Relaxed crystal structures

KPO3 (Cmc21), relaxed in r2SCAN+rVV10:
{"group": "Cmc2_1", "cell": {"a": 5.763, "b": 12.234, "c": 4.442}, "sites": [["K", "4a", 0, 0.6547, 0.908], ["P", "4a", 0, 0.0783, 0.3497], ["O", "4a", 0, 0.042, -0.0008], ["O", "8b", 0.223, 0.1353, 0.4105]]}

KVO3 (P21), relaxed in r2SCAN+rVV10:
{"group": "P2_1", "cell": {"a": 5.614, "b": 5.327, "c": 5.174, "beta": 93.9}, "sites": [["K", "2a", 0.3022, 0.3, 0.5092], ["V", "2a", 0.8334, 0.3141, 0.0629], ["O", "2a", 0.7789, 0.298, 0.3727], ["O", "2a", 0.6139, 0.4531, 0.8976], ["O", "2a", 0.9039, 0.0044, -0.0539]]}

KVO3 (Pma2), relaxed in r2SCAN+rVV10:
{"group": "Pma2", "cell": {"a": 5.71, "b": 5.414, "c": 5.046}, "sites": [["K", "2c", 0.25, 0.2885, 0.99], ["V", "2c", 0.25, 0.8261, 0.4582], ["O", "2c", 0.25, 0.8091, 0.1308], ["O", "2c", 0.25, 0.5444, 0.5678], ["O", "2a", 0, 0, 0.5713]]}

KVO3 (Ima2), relaxed in r2SCAN+rVV10:
{"group": "Ima2", "cell": {"a": 5.647, "b": 5.269, "c": 10.573}, "sites": [["K", "4b", 0.25, 0.269, 0.711], ["V", "4b", 0.25, 0.8141, 0.9525], ["O", "4b", 0.25, 0.7782, 0.7965], ["O", "4b", 0.25, 0.5369, 1.0174], ["O", "4a", 0, 0, 0.0051]]}

KNb(BO3)2 (R-3), relaxed in r2SCAN:
{"group": "R-3", "cell": {"a": 5.072, "c": 16.878}, "sites": [["K", "3a", 0, 0, 0], ["Nb", "3b", 0, 0, 0.5], ["B", "6c", 0, 0, 0.2337], ["O", "18f", 0.2057, 0.9001, 0.2346]]}

CsKTa2O6 (P4/mmm), relaxed in r2SCAN+rVV10:
{"group": "P4/mmm", "cell": {"a": 4.04, "c": 8.075}, "sites": [["Cs", "1a", 0, 0, 0], ["K", "1b", 0, 0, 0.5], ["Ta", "2h", 0.5, 0.5, 0.2556], ["O", "1c", 0.5, 0.5, 0], ["O", "1d", 0.5, 0.5, 0.5], ["O", "4i", 0, 0.5, 0.2618]]}

KNb(BO3)2 (P1), relaxed in r2SCAN+rVV10:
{"group": "P1", "cell": {"a": 6.097, "b": 6.124, "c": 3.881, "alpha": 81.16, "beta": 79.97, "gamma": 73.85}, "sites": [["K", "1a", 0.664, 0.553, 0.493], ["Nb", "1a", 0.0617, -0.0582, 0.1111], ["B", "1a", 0.5182, 0.0617, 0.0478], ["B", "1a", 0.1831, 0.3965, 0.0474], ["O", "1a", 0.0665, -0.0543, 0.5787], ["O", "1a", 0.4076, 0.909, 0.9944], ["O", "1a", 1.0293, 0.2841, 1.0047], ["O", "1a", 0.4209, 0.2979, 0.0114], ["O", "1a", 0.7284, -0.008, 0.1574], ["O", "1a", 0.1128, 0.611, 0.1442]]}

K2VO2(AsO4) (P1), relaxed in r2SCAN+rVV10:
{"group": "P1", "cell": {"a": 5.595, "b": 4.933, "c": 5.6, "alpha": 89.66, "beta": 92.99, "gamma": 90.47}, "sites": [["K", "1a", 0.302, 0.3, 0.509], ["K", "1a", 0.7251, 0.7937, 0.5746], ["V", "1a", 0.8383, 0.2455, 0.0836], ["As", "1a", 0.2009, 0.7549, 1.0029], ["O", "1a", 0.7698, 0.3057, 0.3607], ["O", "1a", 0.2478, 0.8079, 0.7178], ["O", "1a", 0.6311, 0.3386, 0.8864], ["O", "1a", 0.392, 0.839, 0.2214], ["O", "1a", 0.9171, 0.8909, 1.0523], ["O", "1a", 0.1202, 0.4124, 0.032]]}

KLaTi2O6 (P4/mmm), relaxed in r2SCAN+rVV10:
{"group": "P4/mmm", "cell": {"a": 3.891, "c": 7.817}, "sites": [["La", "1a", 0, 0, 0], ["K", "1b", 0, 0, 0.5], ["Ti", "2h", 0.5, 0.5, 0.2574], ["O", "1c", 0.5, 0.5, 0], ["O", "1d", 0.5, 0.5, 0.5], ["O", "4i", 0, 0.5, 0.2306]]}
